Relaxed structures: monolayer TiS3 on PdTe2

The learned potential PET-MAD placed the sheet on the contact. DFT then relaxed the sheet and the contact's outer planes.

The sheet on a slab of the contact (Pd24S60Te48Ti20), relaxed in r2SCAN+rVV10:
152
Lattice="6.8021 10.012 0 -13.6042 5.006 0 0 0 31.237" pbc="T T F"
Te -1.889 1.391 7.182
Te 0.378 4.728 7.182
Te -3.59 5.145 7.182
Te -7.558 5.562 7.182
Te -11.526 5.979 7.182
Te 2.645 8.065 7.182
Te -1.323 8.482 7.182
Te -5.29 8.899 7.182
Te -9.258 9.317 7.182
Te 0.945 11.82 7.182
Te -3.023 12.237 7.182
Te -6.991 12.654 7.182
Pd 0.189 2.364 8.56
Pd -3.779 2.781 8.56
Pd -7.747 3.198 8.56
Pd 2.456 5.701 8.56
Pd -1.512 6.118 8.56
Pd -5.479 6.536 8.56
Pd -9.447 6.953 8.56
Pd 4.724 9.039 8.56
Pd 0.756 9.456 8.56
Pd -3.212 9.873 8.56
Pd -7.18 10.29 8.56
Pd -4.913 13.627 8.56
Te 0 0 9.902
Te 2.267 3.337 9.902
Te -1.7 3.755 9.902
Te -5.668 4.172 9.902
Te -9.636 4.589 9.902
Te 4.535 6.675 9.902
Te 0.567 7.092 9.902
Te -3.401 7.509 9.902
Te -7.369 7.926 9.902
Te 2.834 10.429 9.902
Te -1.134 10.846 9.902
Te -5.102 11.264 9.902
Te -1.831 1.438 12.404
Te 0.431 4.767 12.39
Te -3.542 5.18 12.386
Te -7.507 5.598 12.386
Te -11.469 6.021 12.393
Te 2.703 8.113 12.386
Te -1.259 8.533 12.381
Te -5.225 8.951 12.384
Te -9.197 9.363 12.389
Te 1.002 11.869 12.41
Te -2.969 12.285 12.406
Te -6.937 12.701 12.396
Pd 0.269 2.425 13.737
Pd -3.703 2.843 13.749
Pd -7.677 3.263 13.749
Pd 2.528 5.763 13.726
Pd -1.447 6.184 13.714
Pd -5.412 6.603 13.711
Pd -9.371 7.017 13.72
Pd 4.794 9.109 13.731
Pd 0.834 9.523 13.729
Pd -3.129 9.936 13.732
Pd -7.1 10.351 13.733
Pd -4.846 13.696 13.739
Te -1.589 3.848 15.099
Te -5.574 4.276 15.1
Te -9.558 4.688 15.111
Te -13.526 5.089 15.125
Te 0.644 7.177 15.08
Te -3.324 7.587 15.09
Te -7.274 7.998 15.101
Te -11.225 8.421 15.103
Te 2.925 10.499 15.133
Te -1.027 10.915 15.123
Te -4.991 11.342 15.103
Te -8.975 11.767 15.084
S -2.193 1.609 18.443
S -5.6 6.611 18.434
S -2.184 6.612 18.45
S -9.018 8.648 18.433
S -5.593 8.649 18.44
S 4.598 8.639 18.444
S 1.182 11.621 18.433
S -5.59 13.642 18.441
S -8.985 3.637 18.485
S -5.605 3.643 18.528
S -2.234 3.644 18.519
S 1.162 3.642 18.468
S -12.395 6.611 18.461
S -9.003 6.611 18.451
S 1.218 6.608 18.499
S -2.19 8.649 18.464
S 1.199 8.646 18.466
S -9.009 11.608 18.535
S -5.639 11.607 18.521
S -2.246 11.614 18.466
Ti -7.303 7.633 19.948
Ti -3.911 2.597 19.984
Ti -0.51 2.614 19.978
Ti -10.71 7.636 19.961
Ti -3.897 7.625 19.954
Ti -0.495 7.628 19.973
Ti 2.901 7.643 19.986
Ti -3.913 12.64 19.978
Ti -0.511 12.614 19.979
Ti -7.311 12.656 19.985
S -10.711 5.13 20.857
S -7.308 5.127 20.854
S -3.904 5.125 20.859
S -0.503 5.125 20.865
S 2.896 5.127 20.865
S -7.308 10.132 20.861
S -3.905 10.13 20.859
S -0.503 10.129 20.864
S 2.897 10.131 20.868
S 6.295 10.136 20.865
S -5.611 2.617 21.748
S -2.207 2.62 21.749
S 1.199 2.624 21.738
S -9.004 7.631 21.723
S -5.606 7.628 21.72
S -2.208 7.627 21.734
S -5.606 12.641 21.75
S -2.208 12.634 21.744
S 1.194 7.631 21.752
S 4.598 7.636 21.757
Ti -12.406 5.131 22.635
Ti -9.007 5.131 22.625
Ti -5.608 5.131 22.626
Ti -2.207 5.129 22.634
Ti 1.196 5.126 22.638
Ti -9.007 10.13 22.634
Ti -5.607 10.13 22.629
Ti -2.207 10.131 22.633
Ti 1.194 10.133 22.642
Ti 4.598 10.135 22.644
S -0.5 1.142 24.138
S -10.704 4.114 24.131
S -7.308 4.115 24.128
S -3.91 4.114 24.132
S -0.507 4.11 24.136
S -10.703 6.149 24.129
S -3.909 6.15 24.128
S -0.506 6.146 24.135
S 2.898 6.141 24.137
S -7.306 6.15 24.124
S -10.707 9.111 24.135
S -7.305 9.109 24.13
S -3.908 9.112 24.13
S -0.509 9.115 24.137
S 2.895 9.117 24.143
S -7.305 11.145 24.133
S -3.908 11.147 24.131
S -0.51 11.151 24.136
S 2.895 11.153 24.141
S -7.303 14.125 24.14
